Relaxed structures from a DFT study of interstitial O at the basal ⟨a⟩ edge dislocation in Co (P63/mmc)

They can include metastable forms and reference structures, such as a clean host or a free molecule. Learned potentials proposed many of the starting structures, and made any amorphous part.

The defect in the perfect supercell (Co256O, net moment 423.3 μB), relaxed in RPBE with the first 20 atoms held:
257
Lattice="20.1267 0 0 10.0633 16.312 0 0 0 8.7151" pbc="T T T"
Co 11.321 2.039 0.726
Co 11.321 6.117 0.726
Co 21.384 14.273 0.726
Co 20.127 12.234 1.453
Co 22.643 12.234 1.453
Co 10.063 6.117 2.905
Co 12.579 6.117 2.905
Co 11.321 0 3.631
Co 11.321 4.078 3.631
Co 21.385 12.234 3.631
Co 11.321 2.039 5.084
Co 11.321 6.117 5.084
Co 21.384 14.273 5.084
Co 20.127 12.234 5.81
Co 22.643 12.234 5.81
Co 10.063 6.117 7.263
Co 12.579 6.117 7.263
Co 11.321 0 7.989
Co 11.321 4.078 7.989
Co 21.385 12.234 7.989
Co 21.387 2.117 0.593
Co 6.314 2.042 0.726
Co 8.818 2.041 0.724
Co 13.825 2.041 0.725
Co 16.329 2.041 0.727
Co 3.827 2.059 0.706
Co 18.817 2.059 0.708
Co 3.78 6.125 0.725
Co 6.295 6.119 0.726
Co 8.808 6.118 0.726
Co 13.835 6.118 0.726
Co 16.349 6.12 0.726
Co 18.864 6.125 0.725
Co 21.386 6.125 0.723
Co 6.288 10.193 0.726
Co 8.804 10.19 0.727
Co 11.322 10.192 0.728
Co 13.839 10.19 0.727
Co 16.356 10.193 0.726
Co 18.871 10.196 0.727
Co 21.386 10.197 0.727
Co 23.9 10.196 0.726
Co 11.321 14.253 0.722
Co 13.864 14.252 0.719
Co 16.367 14.267 0.726
Co 18.876 14.271 0.725
Co 23.894 14.272 0.725
Co 26.403 14.267 0.726
Co 28.906 14.252 0.72
Co 20.115 4.099 1.444
Co 22.653 4.099 1.444
Co 12.583 12.225 1.45
Co 12.704 16.24 1.384
Co 30.063 16.239 1.388
Co 15.134 16.309 1.45
Co 7.569 -0.001 1.452
Co 10.068 -0.001 1.452
Co 12.573 -0.001 1.453
Co 15.072 -0.001 1.453
Co 5.042 4.086 1.454
Co 7.554 4.081 1.454
Co 10.065 4.079 1.453
Co 12.575 4.079 1.453
Co 15.086 4.081 1.454
Co 17.599 4.086 1.453
Co 5.032 8.159 1.452
Co 7.547 8.156 1.453
Co 10.062 8.155 1.453
Co 12.577 8.155 1.452
Co 15.093 8.156 1.453
Co 17.609 8.159 1.452
Co 20.126 8.158 1.451
Co 22.642 8.158 1.451
Co 7.54 12.223 1.453
Co 10.058 12.225 1.45
Co 15.101 12.223 1.453
Co 17.614 12.231 1.453
Co 25.154 12.231 1.452
Co 27.633 16.309 1.45
O 1.258 1.02 2.178
Co 5.072 2.042 2.907
Co 7.57 2.04 2.905
Co 10.07 2.04 2.904
Co 12.574 2.04 2.905
Co 15.074 2.04 2.905
Co 17.571 2.042 2.908
Co 5.04 6.128 2.904
Co 7.552 6.12 2.905
Co 15.092 6.12 2.905
Co 17.605 6.128 2.904
Co 20.123 6.126 2.908
Co 22.648 6.126 2.907
Co 7.547 10.192 2.906
Co 10.064 10.193 2.907
Co 12.58 10.193 2.907
Co 15.097 10.192 2.906
Co 17.612 10.196 2.905
Co 20.128 10.196 2.905
Co 22.643 10.196 2.905
Co 25.159 10.196 2.905
Co 10.052 14.252 2.914
Co 12.591 14.252 2.913
Co 15.107 14.265 2.904
Co 17.62 14.27 2.904
Co 20.131 14.272 2.905
Co 22.641 14.272 2.905
Co 25.151 14.27 2.904
Co 27.664 14.265 2.904
Co 2.642 2.112 2.97
Co 20.002 2.111 2.974
Co 3.799 4.099 3.638
Co 6.303 4.084 3.632
Co 8.811 4.08 3.633
Co 13.829 4.08 3.632
Co 16.338 4.084 3.632
Co 18.841 4.099 3.639
Co 21.384 4.098 3.635
Co 6.291 8.159 3.632
Co 8.805 8.155 3.631
Co 11.32 8.154 3.631
Co 13.835 8.155 3.631
Co 16.35 8.159 3.632
Co 18.866 8.161 3.631
Co 21.384 8.159 3.629
Co 23.902 8.161 3.63
Co 8.799 12.226 3.632
Co 11.32 12.226 3.635
Co 13.842 12.226 3.632
Co 16.357 12.232 3.631
Co 18.871 12.233 3.632
Co 23.898 12.233 3.631
Co 26.411 12.232 3.632
Co 13.888 16.292 3.65
Co 16.376 16.31 3.63
Co 18.88 16.31 3.633
Co 23.888 16.31 3.633
Co 26.391 16.31 3.631
Co 28.879 16.292 3.652
Co 11.319 16.234 3.764
Co 3.805 2.041 5.097
Co 6.31 2.042 5.084
Co 8.816 2.04 5.085
Co 13.828 2.04 5.084
Co 16.334 2.042 5.085
Co 18.838 2.042 5.098
Co 21.385 2.059 5.128
Co 6.294 6.121 5.084
Co 8.808 6.118 5.084
Co 13.836 6.118 5.084
Co 16.35 6.12 5.084
Co 18.865 6.131 5.088
Co 21.385 6.127 5.088
Co 23.905 6.131 5.087
Co 6.29 10.195 5.084
Co 8.806 10.191 5.086
Co 11.322 10.19 5.087
Co 13.839 10.191 5.086
Co 16.355 10.195 5.084
Co 18.87 10.197 5.085
Co 21.386 10.199 5.083
Co 23.902 10.197 5.084
Co 8.799 14.264 5.09
Co 11.321 14.251 5.113
Co 13.845 14.264 5.09
Co 16.361 14.271 5.082
Co 18.874 14.271 5.083
Co 23.897 14.271 5.083
Co 26.41 14.271 5.082
Co 7.56 -0.001 5.81
Co 10.067 -0.001 5.811
Co 12.573 -0.001 5.811
Co 15.081 -0.001 5.81
Co 2.523 4.09 5.802
Co 5.041 4.085 5.811
Co 7.553 4.08 5.811
Co 10.065 4.079 5.811
Co 12.575 4.079 5.811
Co 15.087 4.08 5.811
Co 17.599 4.085 5.812
Co 20.117 4.09 5.803
Co 5.033 8.16 5.81
Co 7.548 8.155 5.81
Co 10.062 8.153 5.81
Co 12.578 8.153 5.81
Co 15.093 8.155 5.81
Co 17.607 8.16 5.81
Co 20.125 8.164 5.807
Co 22.642 8.164 5.807
Co 10.058 12.222 5.811
Co 12.583 12.221 5.811
Co 15.099 12.229 5.809
Co 17.613 12.233 5.81
Co 25.156 12.233 5.81
Co 27.669 12.229 5.809
Co 12.599 16.308 5.823
Co 15.117 16.31 5.808
Co 27.65 16.309 5.809
Co 30.168 16.308 5.824
Co 2.537 2.043 7.248
Co 20.106 2.043 7.249
Co 5.056 2.042 7.263
Co 7.561 2.04 7.263
Co 10.069 2.04 7.262
Co 12.575 2.04 7.262
Co 15.082 2.04 7.263
Co 17.588 2.041 7.264
Co 5.037 6.122 7.263
Co 7.55 6.118 7.263
Co 15.093 6.118 7.263
Co 17.607 6.122 7.263
Co 20.123 6.13 7.261
Co 22.647 6.13 7.261
Co 7.546 10.191 7.262
Co 10.064 10.188 7.266
Co 12.581 10.188 7.266
Co 15.099 10.191 7.262
Co 17.613 10.197 7.263
Co 20.128 10.198 7.263
Co 22.643 10.198 7.263
Co 25.158 10.196 7.263
Co 10.055 14.261 7.271
Co 12.589 14.261 7.27
Co 15.107 14.266 7.26
Co 17.618 14.271 7.262
Co 20.13 14.272 7.262
Co 22.641 14.272 7.261
Co 25.153 14.271 7.261
Co 27.664 14.266 7.261
Co 11.321 16.292 7.945
Co 8.814 -0.001 7.989
Co 13.826 -0.001 7.988
Co 3.779 4.088 7.983
Co 6.296 4.081 7.99
Co 8.809 4.08 7.99
Co 13.832 4.08 7.989
Co 16.345 4.081 7.991
Co 18.861 4.087 7.983
Co 21.384 4.1 7.959
Co 6.289 8.156 7.989
Co 8.804 8.154 7.989
Co 11.32 8.153 7.989
Co 13.836 8.154 7.988
Co 16.351 8.156 7.989
Co 18.867 8.161 7.987
Co 21.384 8.161 7.986
Co 23.9 8.161 7.987
Co 8.801 12.221 7.986
Co 11.32 12.224 7.985
Co 13.84 12.221 7.985
Co 16.355 12.231 7.989
Co 18.87 12.233 7.989
Co 23.898 12.233 7.989
Co 26.412 12.231 7.989
Co 13.868 16.309 7.974
Co 16.371 16.309 7.988
Co 26.396 16.31 7.989
Co 28.901 16.31 7.975

The defect in the perfect supercell (Co256O, net moment 422.2 μB), relaxed in RPBE with the first 16 atoms held:
257
Lattice="20.1267 0 0 10.0633 16.312 0 0 0 8.7151" pbc="T T T"
Co 11.321 2.039 0.726
Co 11.321 6.117 0.726
Co 21.384 14.273 0.726
Co 10.063 6.117 2.905
Co 12.579 6.117 2.905
Co 11.321 0 3.631
Co 11.321 4.078 3.631
Co 21.385 12.234 3.631
Co 11.321 2.039 5.084
Co 11.321 6.117 5.084
Co 21.384 14.273 5.084
Co 10.063 6.117 7.263
Co 12.579 6.117 7.263
Co 11.321 0 7.989
Co 11.321 4.078 7.989
Co 21.385 12.234 7.989
O 1.25 0.57 0.739
Co 6.304 2.044 0.726
Co 8.813 2.042 0.725
Co 13.83 2.042 0.726
Co 16.339 2.045 0.725
Co 3.804 2.063 0.733
Co 18.84 2.064 0.735
Co 21.389 2.372 0.725
Co 6.294 6.12 0.727
Co 8.807 6.115 0.727
Co 13.836 6.116 0.727
Co 16.349 6.121 0.727
Co 18.857 6.147 0.72
Co 23.913 6.147 0.72
Co 21.385 6.158 0.729
Co 6.287 10.192 0.725
Co 8.802 10.183 0.728
Co 11.322 10.189 0.729
Co 13.841 10.182 0.728
Co 16.357 10.191 0.725
Co 18.869 10.202 0.727
Co 21.385 10.201 0.728
Co 23.901 10.202 0.727
Co 11.321 14.199 0.733
Co 13.872 14.232 0.712
Co 28.899 14.229 0.711
Co 16.371 14.267 0.726
Co 18.878 14.273 0.726
Co 23.893 14.273 0.726
Co 26.4 14.267 0.725
Co 5.09 0.002 1.452
Co 7.573 0.002 1.453
Co 10.069 0.001 1.452
Co 12.572 0.001 1.453
Co 15.067 0.002 1.454
Co 17.547 0.002 1.452
Co 5.043 4.086 1.452
Co 7.552 4.08 1.453
Co 10.064 4.078 1.453
Co 12.575 4.079 1.452
Co 15.088 4.08 1.452
Co 17.596 4.086 1.452
Co 20.091 4.16 1.471
Co 22.676 4.164 1.471
Co 7.547 8.152 1.454
Co 10.062 8.151 1.452
Co 12.578 8.151 1.452
Co 15.094 8.152 1.453
Co 17.606 8.165 1.456
Co 20.122 8.171 1.454
Co 22.646 8.171 1.454
Co 25.162 8.165 1.456
Co 10.054 12.212 1.457
Co 12.587 12.212 1.457
Co 15.104 12.219 1.457
Co 17.614 12.233 1.454
Co 20.127 12.237 1.453
Co 22.64 12.237 1.453
Co 25.153 12.233 1.454
Co 27.662 12.218 1.457
Co 12.771 16.18 1.554
Co 29.99 16.176 1.561
Co 5.048 2.042 2.909
Co 7.557 2.041 2.906
Co 10.067 2.041 2.905
Co 12.576 2.041 2.905
Co 15.087 2.041 2.906
Co 17.595 2.042 2.909
Co 2.537 2.063 2.922
Co 20.105 2.061 2.923
Co 5.032 6.124 2.905
Co 7.548 6.116 2.906
Co 15.095 6.116 2.906
Co 17.611 6.124 2.905
Co 20.128 6.148 2.921
Co 22.642 6.149 2.921
Co 7.545 10.187 2.907
Co 10.063 10.182 2.91
Co 12.581 10.182 2.91
Co 15.099 10.188 2.906
Co 17.612 10.2 2.906
Co 20.127 10.204 2.908
Co 22.644 10.204 2.907
Co 25.159 10.2 2.906
Co 10.063 14.231 2.943
Co 12.581 14.233 2.942
Co 15.101 14.267 2.903
Co 17.618 14.273 2.904
Co 20.131 14.274 2.906
Co 22.641 14.274 2.905
Co 25.153 14.273 2.904
Co 27.67 14.268 2.903
Co 6.311 -0.001 3.635
Co 8.816 0.001 3.633
Co 13.826 0.001 3.632
Co 3.782 4.088 3.636
Co 6.293 4.081 3.632
Co 8.808 4.078 3.631
Co 13.833 4.078 3.631
Co 16.347 4.081 3.632
Co 18.858 4.088 3.637
Co 21.383 4.094 3.629
Co 8.803 8.149 3.631
Co 11.32 8.149 3.631
Co 13.837 8.149 3.631
Co 6.289 8.155 3.633
Co 16.351 8.155 3.633
Co 18.863 8.169 3.633
Co 21.383 8.174 3.632
Co 23.905 8.169 3.633
Co 8.794 12.216 3.634
Co 11.321 12.208 3.636
Co 13.846 12.216 3.634
Co 16.356 12.237 3.633
Co 18.87 12.238 3.632
Co 23.898 12.238 3.632
Co 26.411 12.236 3.632
Co 26.393 16.31 3.636
Co 3.816 0.002 3.659
Co 18.823 0.003 3.662
Co 11.32 16.298 3.66
Co 3.785 2.047 5.088
Co 6.298 2.041 5.087
Co 8.811 2.041 5.085
Co 13.832 2.041 5.084
Co 16.345 2.041 5.088
Co 18.858 2.047 5.089
Co 21.385 2.044 5.077
Co 6.292 6.118 5.084
Co 8.806 6.114 5.084
Co 13.837 6.113 5.084
Co 16.351 6.118 5.083
Co 18.865 6.128 5.086
Co 21.385 6.131 5.093
Co 23.905 6.128 5.086
Co 6.288 10.194 5.083
Co 8.803 10.182 5.087
Co 11.322 10.178 5.09
Co 13.842 10.182 5.086
Co 16.356 10.194 5.083
Co 18.869 10.203 5.085
Co 21.385 10.206 5.087
Co 23.901 10.203 5.085
Co 11.323 14.256 5.108
Co 13.853 14.26 5.088
Co 16.363 14.271 5.082
Co 18.874 14.275 5.083
Co 23.896 14.275 5.083
Co 26.408 14.271 5.082
Co 28.918 14.26 5.09
Co 2.544 0 5.777
Co 5.054 0 5.819
Co 7.56 0.001 5.811
Co 10.067 0.001 5.81
Co 12.573 0.001 5.81
Co 15.08 0.001 5.811
Co 17.586 -0.001 5.82
Co 20.097 0.001 5.779
Co 5.035 4.085 5.813
Co 7.549 4.079 5.81
Co 10.064 4.078 5.81
Co 12.576 4.078 5.81
Co 15.091 4.078 5.81
Co 17.605 4.084 5.813
Co 20.121 4.09 5.801
Co 22.646 4.09 5.8
Co 10.061 8.148 5.809
Co 12.579 8.147 5.809
Co 7.545 8.151 5.81
Co 15.095 8.151 5.81
Co 17.609 8.16 5.811
Co 20.125 8.171 5.805
Co 22.642 8.171 5.805
Co 25.158 8.161 5.811
Co 7.541 12.224 5.811
Co 10.06 12.213 5.803
Co 12.582 12.213 5.803
Co 15.099 12.225 5.811
Co 17.612 12.236 5.811
Co 20.126 12.239 5.81
Co 22.641 12.239 5.81
Co 25.155 12.235 5.81
Co 2.526 2.064 7.242
Co 20.119 2.064 7.242
Co 5.039 2.045 7.267
Co 7.554 2.042 7.263
Co 10.066 2.04 7.263
Co 12.576 2.041 7.262
Co 15.089 2.042 7.263
Co 17.605 2.044 7.268
Co 5.039 6.123 7.261
Co 7.55 6.116 7.263
Co 15.093 6.116 7.263
Co 17.605 6.123 7.262
Co 20.114 6.149 7.26
Co 22.656 6.149 7.26
Co 7.543 10.184 7.262
Co 10.061 10.181 7.265
Co 12.582 10.181 7.264
Co 15.101 10.185 7.262
Co 17.611 10.199 7.262
Co 20.127 10.204 7.263
Co 22.644 10.204 7.263
Co 25.159 10.199 7.262
Co 10.031 14.231 7.258
Co 12.614 14.231 7.257
Co 15.116 14.26 7.26
Co 17.622 14.272 7.262
Co 20.131 14.274 7.263
Co 22.64 14.274 7.262
Co 25.149 14.272 7.262
Co 27.654 14.26 7.26
Co 11.324 16.18 7.784
Co 21.384 4.164 7.949
Co 6.309 0 7.989
Co 8.815 0.001 7.988
Co 13.826 0.001 7.988
Co 16.331 0 7.989
Co 3.774 4.092 7.989
Co 6.292 4.083 7.988
Co 8.807 4.079 7.988
Co 13.833 4.079 7.988
Co 16.349 4.083 7.989
Co 18.866 4.092 7.988
Co 6.288 8.155 7.99
Co 8.803 8.15 7.989
Co 11.32 8.15 7.988
Co 13.837 8.15 7.988
Co 16.352 8.155 7.99
Co 18.865 8.172 7.988
Co 21.384 8.173 7.984
Co 23.902 8.172 7.987
Co 8.797 12.205 7.987
Co 11.32 12.211 7.981
Co 13.843 12.206 7.987
Co 16.357 12.229 7.99
Co 18.87 12.237 7.989
Co 23.898 12.236 7.989
Co 26.411 12.229 7.99
Co 13.879 16.304 7.971
Co 28.889 16.302 7.973
